Relaxed structures from a DFT study of the fcc Ir(111) / 27.8 O atoms per nm² / fcc Ir(111) junction

They can include metastable forms and reference structures, such as a clean host or a free molecule. Learned potentials proposed many of the starting structures, and made any amorphous part.

The stack (Ir94O16), relaxed in r2SCAN under constraints:
110
Lattice="8.1564 0 0 -4.0782 7.0637 0 0 0 38" pbc="T T F"
Ir 0 1.57 6.5
Ir 2.719 1.57 6.5
Ir 5.438 1.57 6.5
Ir -1.359 3.924 6.5
Ir 1.359 3.924 6.5
Ir 4.078 3.924 6.5
Ir -2.719 6.279 6.5
Ir 0 6.279 6.5
Ir 2.719 6.279 6.5
Ir 1.359 0.785 8.72
Ir 4.078 0.785 8.72
Ir 6.797 0.785 8.72
Ir 0 3.139 8.72
Ir 2.719 3.139 8.72
Ir 5.438 3.139 8.72
Ir -1.359 5.494 8.72
Ir 1.359 5.494 8.72
Ir 4.078 5.494 8.72
Ir 5.437 0.001 10.925
Ir 1.358 2.355 10.92
Ir 4.08 2.353 10.92
Ir 6.792 2.352 10.921
Ir -2.72 4.713 10.902
Ir -0.009 4.706 10.918
Ir 2.725 4.707 10.918
Ir -1.358 7.06 10.914
Ir 4.074 7.061 10.914
Ir 1.356 3.917 13.149
Ir -2.722 6.269 13.144
Ir -0.011 1.565 13.156
Ir 2.722 1.564 13.156
Ir 5.433 1.561 13.153
Ir -1.367 3.92 13.152
Ir 4.078 3.919 13.153
Ir -0.001 6.29 13.167
Ir 2.712 6.29 13.167
Ir 1.355 0.748 15.324
Ir -0.02 3.145 15.297
Ir 2.733 3.145 15.298
Ir -1.354 5.496 15.308
Ir 1.356 5.481 15.333
Ir 4.068 5.494 15.308
Ir 4.083 0.806 15.379
Ir 6.786 0.809 15.379
Ir 5.433 3.112 15.393
O 0.016 3.034 17.169
O 2.693 3.034 17.169
O 1.352 0.783 17.317
O 1.353 5.394 17.348
O -1.313 5.502 17.279
O 4.02 5.501 17.28
O 4.17 1.032 17.382
O 6.693 1.036 17.381
Ir 5.43 2.332 18.266
Ir 2.816 0.069 18.445
Ir 8.044 0.069 18.444
Ir -0.074 4.449 18.38
Ir 2.78 4.449 18.38
O -1.475 3.495 19.353
O 4.179 3.494 19.353
O 1.352 3.674 19.535
O -2.727 6.258 19.48
O -0.038 6.076 19.569
O 2.742 6.076 19.568
O -0.152 1.458 19.687
O 2.854 1.457 19.688
Ir -1.42 3.675 21.424
Ir 4.127 3.671 21.425
Ir -0.032 1.359 21.547
Ir 2.736 1.362 21.547
Ir 1.355 3.71 21.503
Ir -2.725 6.078 21.472
Ir -0.006 6.054 21.534
Ir 2.711 6.056 21.534
Ir 4.102 2.124 23.647
Ir 6.759 2.122 23.646
Ir -0.018 4.473 23.643
Ir 2.722 4.474 23.643
Ir 5.43 4.474 23.615
Ir 1.352 6.864 23.638
Ir 1.352 2.146 23.677
Ir -1.352 6.857 23.66
Ir 4.056 6.857 23.661
Ir 1.353 0.567 25.894
Ir 4.068 0.569 25.887
Ir 6.794 0.571 25.887
Ir -0.017 2.925 25.897
Ir 2.725 2.925 25.898
Ir 5.432 2.928 25.903
Ir -1.362 5.274 25.887
Ir 1.354 5.276 25.876
Ir 4.07 5.274 25.888
Ir -0.005 1.352 28.088
Ir 2.714 1.352 28.088
Ir 5.433 1.352 28.088
Ir -1.364 3.707 28.088
Ir 1.355 3.707 28.088
Ir 4.074 3.707 28.088
Ir -2.723 6.061 28.088
Ir -0.005 6.061 28.088
Ir 2.714 6.061 28.088
Ir 1.355 2.137 30.308
Ir 4.074 2.137 30.308
Ir 6.792 2.137 30.308
Ir -0.005 4.492 30.308
Ir 2.714 4.492 30.308
Ir 5.433 4.492 30.308
Ir -1.364 6.846 30.308
Ir 1.355 6.846 30.308
Ir 4.074 6.846 30.308

The stack (Ir95O16), relaxed in r2SCAN under constraints:
111
Lattice="8.1564 0 0 -4.0782 7.0637 0 0 0 38" pbc="T T F"
Ir 0 1.57 6.5
Ir 2.719 1.57 6.5
Ir 5.438 1.57 6.5
Ir -1.359 3.924 6.5
Ir 1.359 3.924 6.5
Ir 4.078 3.924 6.5
Ir -2.719 6.279 6.5
Ir 0 6.279 6.5
Ir 2.719 6.279 6.5
Ir 1.359 0.785 8.72
Ir 4.078 0.785 8.72
Ir 6.797 0.785 8.72
Ir 0 3.139 8.72
Ir 2.719 3.139 8.72
Ir 5.438 3.139 8.72
Ir -1.359 5.494 8.72
Ir 1.359 5.494 8.72
Ir 4.078 5.494 8.72
Ir 2.718 0 10.912
Ir 8.151 0 10.918
Ir 1.366 2.351 10.927
Ir 4.08 2.358 10.905
Ir 6.793 2.352 10.934
Ir 0.001 4.717 10.927
Ir 2.719 4.709 10.918
Ir 5.435 4.705 10.918
Ir 1.364 7.063 10.905
Ir 5.441 1.571 13.138
Ir 0.008 1.555 13.15
Ir 2.693 1.569 13.156
Ir -1.369 3.938 13.15
Ir 1.365 3.928 13.154
Ir 4.072 3.924 13.153
Ir -2.721 6.277 13.189
Ir -0.013 6.256 13.156
Ir 2.716 6.273 13.153
Ir 4.074 0.782 15.257
Ir 6.776 0.781 15.313
Ir -0.002 3.138 15.291
Ir 2.728 3.121 15.348
Ir 5.424 3.123 15.313
Ir 1.348 5.511 15.348
Ir 1.364 0.788 15.385
Ir -1.354 5.496 15.385
Ir 4.053 5.479 15.355
O 1.382 0.752 17.277
O 6.745 0.858 17.296
O -0.026 3.124 17.333
O 5.475 3.057 17.296
O -1.376 5.529 17.277
O 2.766 3.053 17.362
O 4.018 5.459 17.356
O 1.309 5.578 17.362
Ir 0.09 1.458 18.519
Ir 4.173 3.816 18.537
Ir 1.381 3.936 18.532
Ir -1.411 4.058 18.519
Ir 2.673 6.415 18.537
O 1.455 2.291 19.695
O -1.263 2.41 19.688
O -0.007 4.824 19.696
O 2.79 4.75 19.727
O 5.458 0.059 19.776
O 4.14 2.343 19.776
O -2.712 4.826 19.756
O -3.974 7.011 19.756
Ir 0.062 0.039 21.738
Ir 5.494 0.024 21.668
Ir -1.279 2.401 21.691
Ir 1.408 2.365 21.712
Ir 4.127 2.391 21.668
Ir -2.654 4.743 21.738
Ir 0.033 4.745 21.712
Ir 2.773 0.031 21.799
Ir 2.77 4.738 21.776
Ir 1.405 0.818 23.921
Ir 4.15 0.826 23.91
Ir 6.837 0.81 23.885
Ir 0.057 3.172 23.888
Ir 2.778 3.155 23.897
Ir 5.48 3.161 23.885
Ir -1.307 5.516 23.921
Ir 1.403 5.537 23.897
Ir 4.136 5.527 23.922
Ir 0.061 1.604 26.128
Ir 2.773 1.604 26.148
Ir 5.488 1.599 26.129
Ir -1.299 3.96 26.128
Ir 1.411 3.954 26.142
Ir 4.134 3.953 26.138
Ir -2.663 6.311 26.142
Ir 0.057 6.308 26.148
Ir 2.771 6.312 26.138
Ir 0.057 0.033 28.336
Ir 2.776 0.033 28.336
Ir 5.495 0.033 28.336
Ir -1.302 2.387 28.336
Ir 1.417 2.387 28.336
Ir 4.136 2.387 28.336
Ir -2.661 4.742 28.336
Ir 0.057 4.742 28.336
Ir 2.776 4.742 28.336
Ir 1.417 0.818 30.556
Ir 4.136 0.818 30.556
Ir 6.854 0.818 30.556
Ir 0.057 3.172 30.556
Ir 2.776 3.172 30.556
Ir 5.495 3.172 30.556
Ir -1.302 5.527 30.556
Ir 1.417 5.527 30.556
Ir 4.136 5.527 30.556

The stack (Ir94O16), relaxed in r2SCAN under constraints:
110
Lattice="8.1564 0 0 -4.0782 7.0637 0 0 0 38" pbc="T T F"
Ir 0 1.57 6.5
Ir 2.719 1.57 6.5
Ir 5.438 1.57 6.5
Ir -1.359 3.924 6.5
Ir 1.359 3.924 6.5
Ir 4.078 3.924 6.5
Ir -2.719 6.279 6.5
Ir 0 6.279 6.5
Ir 2.719 6.279 6.5
Ir 1.359 0.785 8.72
Ir 4.078 0.785 8.72
Ir 6.797 0.785 8.72
Ir 0 3.139 8.72
Ir 2.719 3.139 8.72
Ir 5.438 3.139 8.72
Ir -1.359 5.494 8.72
Ir 1.359 5.494 8.72
Ir 4.078 5.494 8.72
Ir 5.438 0.004 10.909
Ir 6.79 2.35 10.915
Ir 1.358 2.363 10.914
Ir 4.083 2.357 10.918
Ir 0.004 4.703 10.914
Ir 2.719 4.699 10.909
Ir 5.434 4.711 10.922
Ir -1.356 7.056 10.927
Ir 4.074 7.054 10.929
Ir 1.343 3.91 13.138
Ir 2.722 6.281 13.148
Ir -0.008 1.57 13.155
Ir 2.722 1.567 13.171
Ir 5.435 1.555 13.157
Ir -1.37 3.932 13.163
Ir 4.071 3.922 13.159
Ir -2.713 6.285 13.161
Ir -0.021 6.287 13.158
Ir 6.794 0.768 15.339
Ir 5.422 3.133 15.327
Ir -0.002 3.151 15.328
Ir 2.697 3.168 15.33
Ir 1.353 5.475 15.281
Ir 4.071 5.499 15.332
Ir 1.365 0.787 15.356
Ir 4.102 0.783 15.361
Ir -1.363 5.513 15.37
O 6.839 0.716 17.238
O -0.043 3.114 17.229
O 4.196 0.704 17.261
O 1.387 0.856 17.251
O 5.411 3.056 17.307
O 2.561 3.294 17.328
O 4.139 5.541 17.321
O -1.366 5.585 17.27
Ir 5.55 1.385 18.43
Ir 1.036 3.927 18.433
Ir 4.043 3.925 18.434
Ir -2.606 6.463 18.437
O 4.139 2.309 19.545
O 2.562 4.557 19.539
O 0.12 0.082 19.607
O 2.763 0.066 19.629
O 6.79 2.264 19.597
O -0.043 4.735 19.639
O -2.745 4.793 19.561
O 1.388 6.994 19.617
Ir 0.021 0.001 21.507
Ir 2.712 0.018 21.527
Ir 6.79 2.336 21.497
Ir 4.068 2.35 21.535
Ir -0.005 4.697 21.539
Ir 2.694 4.681 21.537
Ir 5.42 4.716 21.541
Ir 1.362 7.062 21.512
Ir 1.351 2.373 21.586
Ir -0.025 1.562 23.709
Ir 2.719 1.567 23.719
Ir 5.442 1.563 23.706
Ir -1.372 3.917 23.704
Ir 1.341 3.938 23.729
Ir 4.069 3.927 23.709
Ir -2.722 6.293 23.711
Ir -0.01 6.279 23.712
Ir 2.719 6.281 23.697
Ir 4.068 0.795 25.938
Ir 6.795 0.793 25.941
Ir 5.427 3.138 25.946
Ir 4.077 5.492 25.949
Ir 1.353 0.781 25.958
Ir -0.001 3.145 25.954
Ir 2.713 3.15 25.959
Ir -1.372 5.498 25.952
Ir 1.351 5.487 25.953
Ir 2.71 0 28.147
Ir 5.429 0 28.147
Ir 8.148 0 28.147
Ir 1.351 2.355 28.147
Ir 4.069 2.355 28.147
Ir 6.788 2.355 28.147
Ir -0.009 4.709 28.147
Ir 2.71 4.709 28.147
Ir 5.429 4.709 28.147
Ir -0.009 1.57 30.367
Ir 2.71 1.57 30.367
Ir 5.429 1.57 30.367
Ir -1.368 3.924 30.367
Ir 1.351 3.924 30.367
Ir 4.069 3.924 30.367
Ir -2.728 6.279 30.367
Ir -0.009 6.279 30.367
Ir 2.71 6.279 30.367

The stack (Ir96O16), relaxed in r2SCAN under constraints:
112
Lattice="8.1564 0 0 -4.0782 7.0637 0 0 0 38" pbc="T T F"
Ir 0 1.57 6.5
Ir 2.719 1.57 6.5
Ir 5.438 1.57 6.5
Ir -1.359 3.924 6.5
Ir 1.359 3.924 6.5
Ir 4.078 3.924 6.5
Ir -2.719 6.279 6.5
Ir 0 6.279 6.5
Ir 2.719 6.279 6.5
Ir 1.359 0.785 8.72
Ir 4.078 0.785 8.72
Ir 6.797 0.785 8.72
Ir 0 3.139 8.72
Ir 2.719 3.139 8.72
Ir 5.438 3.139 8.72
Ir -1.359 5.494 8.72
Ir 1.359 5.494 8.72
Ir 4.078 5.494 8.72
Ir 5.442 0.001 10.915
Ir 1.358 2.363 10.921
Ir 4.077 2.356 10.921
Ir 6.794 2.354 10.914
Ir -0.001 4.703 10.916
Ir 2.72 4.706 10.906
Ir 5.434 4.707 10.922
Ir -1.359 7.062 10.931
Ir 4.068 7.057 10.921
Ir 0 1.565 13.136
Ir 5.428 1.576 13.143
Ir -1.375 3.92 13.144
Ir -0.011 6.279 13.15
Ir 2.718 1.588 13.154
Ir 1.356 3.915 13.155
Ir 4.064 3.926 13.207
Ir -2.741 6.263 13.154
Ir 2.721 6.279 13.154
Ir 1.366 0.776 15.28
Ir 4.086 0.778 15.282
Ir 6.798 0.775 15.298
Ir 0.004 3.135 15.298
Ir -1.354 5.483 15.282
Ir 1.362 5.488 15.318
Ir 5.425 3.141 15.366
Ir 2.698 3.186 15.437
Ir 4.024 5.482 15.436
O 4.094 0.667 17.237
O -1.259 5.526 17.237
O 1.467 0.715 17.314
O 6.822 0.733 17.281
O 0.051 3.131 17.281
O 5.448 3.126 17.383
O 2.591 3.331 17.485
O 3.842 5.498 17.484
Ir 5.418 1.41 18.444
Ir -1.237 4.008 18.444
Ir 0.06 1.527 18.481
Ir 2.858 1.644 18.518
Ir 2.099 5.059 18.481
Ir -2.721 6.11 18.518
O 0.356 4.62 19.477
O 1.607 6.787 19.476
O -1.347 2.339 19.648
O -1.25 6.992 19.578
O 1.455 2.321 19.681
O 4.182 2.388 19.725
O 5.457 4.592 19.725
O -4.009 6.987 19.681
Ir 0.174 4.636 21.525
Ir 1.5 6.932 21.524
Ir 2.836 4.63 21.644
Ir -1.227 6.977 21.596
Ir -1.246 2.278 21.682
Ir 1.478 2.279 21.664
Ir 4.19 2.277 21.679
Ir -2.604 4.635 21.679
Ir -3.962 6.983 21.664
Ir 0.121 1.49 23.826
Ir 2.849 1.478 23.818
Ir 5.559 1.466 23.807
Ir 1.478 3.839 23.808
Ir 4.21 3.839 23.812
Ir -1.217 3.855 23.807
Ir -2.583 6.198 23.818
Ir 0.135 6.192 23.755
Ir 2.843 6.203 23.807
Ir 1.484 0.7 26.047
Ir 4.201 0.698 26.04
Ir 6.92 0.692 26.04
Ir 0.132 3.061 26.04
Ir 2.836 3.054 26.046
Ir 5.559 3.057 26.03
Ir -1.234 5.411 26.04
Ir 4.2 5.415 26.045
Ir 1.479 5.412 26.056
Ir -1.237 2.27 28.241
Ir 1.482 2.27 28.241
Ir 4.201 2.27 28.241
Ir -2.596 4.624 28.241
Ir 0.123 4.624 28.241
Ir 2.842 4.624 28.241
Ir -3.955 6.979 28.241
Ir -1.237 6.979 28.241
Ir 1.482 6.979 28.241
Ir 0.123 1.485 30.461
Ir 2.842 1.485 30.461
Ir 5.56 1.485 30.461
Ir -1.237 3.839 30.461
Ir 1.482 3.839 30.461
Ir 4.201 3.839 30.461
Ir -2.596 6.194 30.461
Ir 0.123 6.194 30.461
Ir 2.842 6.194 30.461

The stack (Ir93O16), relaxed in r2SCAN under constraints:
109
Lattice="8.1564 0 0 -4.0782 7.0637 0 0 0 38" pbc="T T F"
Ir 0 1.57 6.5
Ir 2.719 1.57 6.5
Ir 5.438 1.57 6.5
Ir -1.359 3.924 6.5
Ir 1.359 3.924 6.5
Ir 4.078 3.924 6.5
Ir -2.719 6.279 6.5
Ir 0 6.279 6.5
Ir 2.719 6.279 6.5
Ir 1.359 0.785 8.72
Ir 4.078 0.785 8.72
Ir 6.797 0.785 8.72
Ir 0 3.139 8.72
Ir 2.719 3.139 8.72
Ir 5.438 3.139 8.72
Ir -1.359 5.494 8.72
Ir 1.359 5.494 8.72
Ir 4.078 5.494 8.72
Ir 0.007 0 10.923
Ir 4.078 2.349 10.922
Ir -1.355 2.36 10.923
Ir 1.355 2.352 10.916
Ir -2.716 4.711 10.915
Ir 0.001 4.713 10.909
Ir 2.714 4.712 10.922
Ir -1.356 7.062 10.909
Ir 1.348 7.057 10.918
Ir -1.368 3.904 13.146
Ir -2.741 6.281 13.146
Ir 0.016 6.288 13.143
Ir 0.005 1.572 13.153
Ir 2.718 1.573 13.164
Ir 5.421 1.582 13.161
Ir 1.362 3.922 13.164
Ir 4.073 3.921 13.153
Ir 2.721 6.258 13.161
Ir 1.351 0.779 15.349
Ir 6.794 0.783 15.311
Ir -0.009 3.135 15.349
Ir 5.467 3.141 15.348
Ir -1.361 5.493 15.255
Ir 4.094 5.518 15.348
Ir 4.08 0.758 15.351
Ir 2.702 3.129 15.362
Ir 1.338 5.508 15.351
O 2.789 3.18 17.249
O 5.432 3.263 17.239
O 4.183 5.427 17.239
O 3.992 0.71 17.259
O 1.252 5.457 17.259
O 1.384 0.796 17.363
O 6.752 0.758 17.376
O 0.022 3.155 17.363
Ir 1.117 6.923 18.434
Ir 1.567 2.474 18.481
Ir 6.658 2.531 18.46
Ir 4.162 6.854 18.46
O 5.365 1.532 19.574
O 0.009 1.575 19.551
O 2.65 6.234 19.574
O 2.787 1.664 19.676
O -1.572 3.946 19.699
O 1.475 3.936 19.677
O -2.806 6.084 19.699
O -0.118 6.211 19.651
Ir -0.042 6.254 21.539
Ir -0.037 1.548 21.593
Ir 5.401 1.544 21.573
Ir 2.692 1.563 21.561
Ir -1.412 3.881 21.571
Ir 1.34 3.904 21.561
Ir -2.782 6.254 21.571
Ir 2.678 6.259 21.573
Ir 1.36 2.354 23.722
Ir 4.039 2.359 23.705
Ir 6.73 2.355 23.728
Ir -0.039 4.687 23.721
Ir 2.703 4.673 23.705
Ir 5.376 4.673 23.71
Ir -1.397 7.04 23.721
Ir 1.303 7.031 23.721
Ir 4.046 7.005 23.728
Ir 1.323 0.765 25.956
Ir 4.049 0.769 25.961
Ir 6.756 0.761 25.957
Ir -0.035 3.117 25.956
Ir 2.677 3.115 25.962
Ir 5.407 3.116 25.966
Ir -1.403 5.468 25.968
Ir 1.332 5.476 25.961
Ir 4.043 5.479 25.966
Ir -0.036 1.549 28.158
Ir 2.683 1.549 28.158
Ir 5.402 1.549 28.158
Ir -1.395 3.903 28.158
Ir 1.324 3.903 28.158
Ir 4.043 3.903 28.158
Ir -2.754 6.258 28.158
Ir -0.036 6.258 28.158
Ir 2.683 6.258 28.158
Ir 1.324 2.334 30.377
Ir 4.043 2.334 30.377
Ir 6.761 2.334 30.377
Ir -0.036 4.688 30.377
Ir 2.683 4.688 30.377
Ir 5.402 4.688 30.377
Ir -1.395 7.043 30.377
Ir 1.324 7.043 30.377
Ir 4.043 7.043 30.377

One of the parted halves (Ir46O6), relaxed in r2SCAN with the first 18 atoms held:
52
Lattice="8.1564 0 0 -4.0782 7.0637 0 0 0 38" pbc="T T F"
Ir 0 1.57 6.5
Ir 2.719 1.57 6.5
Ir 5.438 1.57 6.5
Ir -1.359 3.924 6.5
Ir 1.359 3.924 6.5
Ir 4.078 3.924 6.5
Ir -2.719 6.279 6.5
Ir 0 6.279 6.5
Ir 2.719 6.279 6.5
Ir 1.359 0.785 8.72
Ir 4.078 0.785 8.72
Ir 6.797 0.785 8.72
Ir 0 3.139 8.72
Ir 2.719 3.139 8.72
Ir 5.438 3.139 8.72
Ir -1.359 5.494 8.72
Ir 1.359 5.494 8.72
Ir 4.078 5.494 8.72
Ir 0.001 0.005 10.942
Ir 2.712 0 10.931
Ir 5.427 0.005 10.927
Ir -1.36 2.36 10.899
Ir 1.36 2.353 10.921
Ir 4.074 2.359 10.932
Ir -2.715 4.706 10.899
Ir -0.005 4.705 10.899
Ir 2.714 4.706 10.942
Ir 2.717 1.571 13.086
Ir -1.362 3.925 13.11
Ir 2.716 6.281 13.103
Ir -0.001 1.567 13.172
Ir 5.423 1.573 13.155
Ir 1.36 3.93 13.173
Ir 4.071 3.919 13.177
Ir -2.721 6.287 13.178
Ir -0.008 6.288 13.156
Ir 6.799 0.758 15.33
Ir 1.386 5.509 15.33
Ir 1.325 0.784 15.416
Ir 4.087 0.778 15.416
Ir -0.037 3.163 15.39
Ir 2.698 3.168 15.415
Ir 5.51 3.158 15.385
Ir -1.339 5.424 15.383
Ir 4.094 5.485 15.369
O 4.127 2.406 16.637
O -1.38 6.996 16.64
O 1.3 2.387 16.675
O -1.343 3.917 16.772
O 3.992 5.54 17.392
Ir 2.42 6.452 17.451
O 1.406 7.04 18.667

One of the parted halves (Ir49O10), relaxed in r2SCAN with the first 18 atoms held:
59
Lattice="8.1564 0 0 -4.0782 7.0637 0 0 0 38" pbc="T T F"
Ir 1.183 2.252 28.122
Ir 3.902 2.252 28.122
Ir 6.62 2.252 28.122
Ir -0.177 4.607 28.122
Ir 2.542 4.607 28.122
Ir 5.261 4.607 28.122
Ir -1.536 6.961 28.122
Ir 1.183 6.961 28.122
Ir 3.902 6.961 28.122
Ir 1.183 0.682 30.342
Ir 3.902 0.682 30.342
Ir 6.62 0.682 30.342
Ir -0.177 3.037 30.342
Ir 2.542 3.037 30.342
Ir 5.261 3.037 30.342
Ir -1.536 5.391 30.342
Ir 1.183 5.391 30.342
Ir 3.902 5.391 30.342
O 0.03 2.928 17.742
O 5.056 2.897 17.742
O -1.561 5.621 17.74
O 2.533 1.462 18.478
Ir -1.546 3.816 18.516
Ir 0.615 1.729 19.018
Ir 3.725 2.984 19.018
Ir -0.823 6.731 19.017
O 4.978 0.158 19.563
O 6.874 2.164 19.578
O 2.439 4.228 19.566
O 5.049 4.417 19.577
O -0.247 4.869 19.579
O -3.896 7.054 19.561
Ir 1.163 2.224 21.494
Ir 6.638 2.246 21.541
Ir 3.883 2.273 21.495
Ir -0.191 4.624 21.541
Ir 2.521 4.604 21.48
Ir 5.241 4.584 21.54
Ir 3.907 6.943 21.479
Ir -1.513 6.958 21.495
Ir 1.183 6.972 21.479
Ir 1.178 0.671 23.684
Ir 3.901 0.683 23.683
Ir 6.618 0.669 23.688
Ir -0.181 3.035 23.697
Ir 2.531 3.035 23.685
Ir 5.256 3.03 23.697
Ir -1.545 5.389 23.697
Ir 1.183 5.394 23.688
Ir 3.885 5.39 23.689
Ir -0.182 1.464 25.936
Ir 2.54 1.465 25.904
Ir 5.253 1.464 25.925
Ir -1.538 3.82 25.921
Ir 1.185 3.817 25.926
Ir 3.898 3.823 25.936
Ir -2.896 6.181 25.924
Ir -0.176 6.174 25.937
Ir 2.54 6.174 25.928

One of the parted halves (Ir50O11), relaxed in r2SCAN with the first 18 atoms held:
61
Lattice="8.1564 0 0 -4.0782 7.0637 0 0 0 38" pbc="T T F"
Ir 0 1.57 6.5
Ir 2.719 1.57 6.5
Ir 5.438 1.57 6.5
Ir -1.359 3.924 6.5
Ir 1.359 3.924 6.5
Ir 4.078 3.924 6.5
Ir -2.719 6.279 6.5
Ir 0 6.279 6.5
Ir 2.719 6.279 6.5
Ir 1.359 0.785 8.72
Ir 4.078 0.785 8.72
Ir 6.797 0.785 8.72
Ir 0 3.139 8.72
Ir 2.719 3.139 8.72
Ir 5.438 3.139 8.72
Ir -1.359 5.494 8.72
Ir 1.359 5.494 8.72
Ir 4.078 5.494 8.72
Ir 2.724 0.007 10.913
Ir 5.436 0.01 10.923
Ir 8.148 0.003 10.924
Ir -1.362 2.361 10.917
Ir 1.358 2.351 10.925
Ir 4.072 2.352 10.906
Ir 0.002 4.716 10.926
Ir 2.726 4.705 10.915
Ir 5.436 4.7 10.925
Ir 2.716 1.573 13.147
Ir 4.072 3.91 13.124
Ir -2.703 6.28 13.142
Ir 2.707 6.285 13.13
Ir -0.011 1.573 13.154
Ir 5.424 1.561 13.179
Ir -1.36 3.908 13.161
Ir 1.339 3.928 13.171
Ir 0 6.268 13.172
Ir 4.085 5.491 15.226
Ir 1.361 0.795 15.291
Ir 6.78 0.813 15.329
Ir 2.74 3.131 15.324
Ir -1.355 5.436 15.312
Ir 4.04 0.735 15.41
Ir 0.009 3.12 15.377
Ir 5.373 3.14 15.399
Ir 1.4 5.506 15.366
O 3.998 5.413 17.178
O 1.509 0.715 17.255
O 6.858 0.679 17.336
O -1.436 5.387 17.306
O -0.121 3.014 17.379
Ir 4.024 3.464 17.719
Ir 2.191 5.902 17.827
Ir 3.293 0.148 17.891
O 2.29 4.092 18.325
Ir -1.707 3.851 18.385
O 3.884 1.772 18.51
Ir 0.128 1.396 18.55
O 0.626 6.319 18.731
O 4.925 4.186 19.359
O -1.166 2.414 19.468
O 1.245 0.846 19.734

One of the parted halves (Ir45O5), relaxed in r2SCAN with the first 18 atoms held:
50
Lattice="8.1564 0 0 -4.0782 7.0637 0 0 0 38" pbc="T T F"
Ir 1.183 2.252 28.122
Ir 3.902 2.252 28.122
Ir 6.62 2.252 28.122
Ir -0.177 4.607 28.122
Ir 2.542 4.607 28.122
Ir 5.261 4.607 28.122
Ir -1.536 6.961 28.122
Ir 1.183 6.961 28.122
Ir 3.902 6.961 28.122
Ir 1.183 0.682 30.342
Ir 3.902 0.682 30.342
Ir 6.62 0.682 30.342
Ir -0.177 3.037 30.342
Ir 2.542 3.037 30.342
Ir 5.261 3.037 30.342
Ir -1.536 5.391 30.342
Ir 1.183 5.391 30.342
Ir 3.902 5.391 30.342
O -0.084 1.485 20.14
O 3.866 3.737 20.14
O -0.24 6.255 20.14
O -1.537 3.823 20.225
O 2.539 6.178 20.346
Ir 6.598 2.19 21.419
Ir -0.113 4.625 21.422
Ir 5.215 4.659 21.422
Ir 5.17 0.008 21.458
Ir 1.183 2.241 21.51
Ir 3.887 2.261 21.51
Ir 2.492 4.479 21.457
Ir -1.528 6.975 21.509
Ir 4.036 6.988 21.459
Ir 1.188 0.676 23.703
Ir 3.904 0.697 23.701
Ir 6.611 0.686 23.682
Ir 2.529 3.041 23.702
Ir 5.276 3.037 23.71
Ir -0.184 3.057 23.709
Ir -1.547 5.384 23.71
Ir 1.189 5.388 23.681
Ir 3.902 5.405 23.679
Ir 2.541 1.47 25.94
Ir 5.263 1.463 25.881
Ir -1.537 3.826 25.899
Ir 1.189 3.828 25.881
Ir -2.901 6.182 25.881
Ir 2.541 6.179 25.938
Ir -0.18 1.466 25.952
Ir 3.899 3.824 25.952
Ir -0.176 6.177 25.952

One of the parted halves (Ir46O7), relaxed in r2SCAN with the first 18 atoms held:
53
Lattice="8.1564 0 0 -4.0782 7.0637 0 0 0 38" pbc="T T F"
Ir 0 1.57 6.5
Ir 2.719 1.57 6.5
Ir 5.438 1.57 6.5
Ir -1.359 3.924 6.5
Ir 1.359 3.924 6.5
Ir 4.078 3.924 6.5
Ir -2.719 6.279 6.5
Ir 0 6.279 6.5
Ir 2.719 6.279 6.5
Ir 1.359 0.785 8.72
Ir 4.078 0.785 8.72
Ir 6.797 0.785 8.72
Ir 0 3.139 8.72
Ir 2.719 3.139 8.72
Ir 5.438 3.139 8.72
Ir -1.359 5.494 8.72
Ir 1.359 5.494 8.72
Ir 4.078 5.494 8.72
Ir 0.002 0.002 10.936
Ir 5.433 0.001 10.94
Ir 1.35 2.358 10.935
Ir 4.075 2.358 10.928
Ir 6.791 2.36 10.897
Ir -0.008 4.71 10.896
Ir 2.717 4.704 10.936
Ir 5.437 4.708 10.898
Ir -1.366 7.061 10.927
Ir 2.717 1.568 13.073
Ir -1.366 3.925 13.105
Ir 2.701 6.286 13.139
Ir 0.007 1.567 13.166
Ir 5.427 1.565 13.172
Ir 1.363 3.916 13.168
Ir 4.072 3.922 13.153
Ir -2.723 6.281 13.154
Ir -0.001 6.285 13.173
Ir 6.824 0.795 15.347
Ir 1.362 5.464 15.348
Ir 1.369 0.74 15.392
Ir 4.112 0.76 15.424
Ir 2.763 3.148 15.392
Ir -0.079 3.182 15.365
Ir 5.474 3.18 15.389
Ir -1.379 5.439 15.388
Ir 4.038 5.515 15.356
O 1.306 2.384 16.586
O 4.147 2.376 16.666
O -1.349 6.991 16.666
O -1.364 3.927 16.77
O 6.975 0.75 17.336
O 1.476 5.351 17.335
Ir 3.128 6.039 17.741
O 4.161 5.44 18.942

One of the parted halves (Ir49O9), relaxed in r2SCAN with the first 18 atoms held:
58
Lattice="8.1564 0 0 -4.0782 7.0637 0 0 0 38" pbc="T T F"
Ir 1.183 2.252 28.122
Ir 3.902 2.252 28.122
Ir 6.62 2.252 28.122
Ir -0.177 4.607 28.122
Ir 2.542 4.607 28.122
Ir 5.261 4.607 28.122
Ir -1.536 6.961 28.122
Ir 1.183 6.961 28.122
Ir 3.902 6.961 28.122
Ir 1.183 0.682 30.342
Ir 3.902 0.682 30.342
Ir 6.62 0.682 30.342
Ir -0.177 3.037 30.342
Ir 2.542 3.037 30.342
Ir 5.261 3.037 30.342
Ir -1.536 5.391 30.342
Ir 1.183 5.391 30.342
Ir 3.902 5.391 30.342
O 0.921 2.909 18.134
O 2.302 0.912 18.279
O -2.292 5.379 18.358
O 4.433 2.913 18.516
Ir 2.672 2.812 18.958
Ir -0.859 6.492 19.03
Ir 0.465 1.38 19.115
Ir -2.121 3.739 19.161
O 6.79 1.958 19.49
O 3.954 6.695 19.472
O -0.382 4.64 19.617
O 2.479 4.574 19.593
O 0.821 7.022 19.585
Ir 3.919 6.911 21.403
Ir 6.568 2.221 21.462
Ir 1.204 2.261 21.512
Ir 3.839 2.27 21.501
Ir 2.527 4.618 21.497
Ir 5.259 4.571 21.54
Ir -1.52 6.93 21.512
Ir 1.15 6.967 21.496
Ir -0.178 4.58 21.585
Ir 1.18 0.666 23.689
Ir 3.9 0.675 23.69
Ir 6.632 0.67 23.667
Ir -0.188 3.015 23.699
Ir 2.531 3.042 23.691
Ir 5.245 3.014 23.694
Ir -1.546 5.388 23.706
Ir 1.192 5.393 23.697
Ir 3.893 5.399 23.673
Ir -0.176 1.464 25.937
Ir 2.551 1.468 25.917
Ir 5.263 1.473 25.909
Ir -1.538 3.819 25.918
Ir 1.189 3.812 25.914
Ir 3.899 3.83 25.938
Ir -2.894 6.184 25.921
Ir -0.18 6.176 25.925
Ir 2.541 6.182 25.934
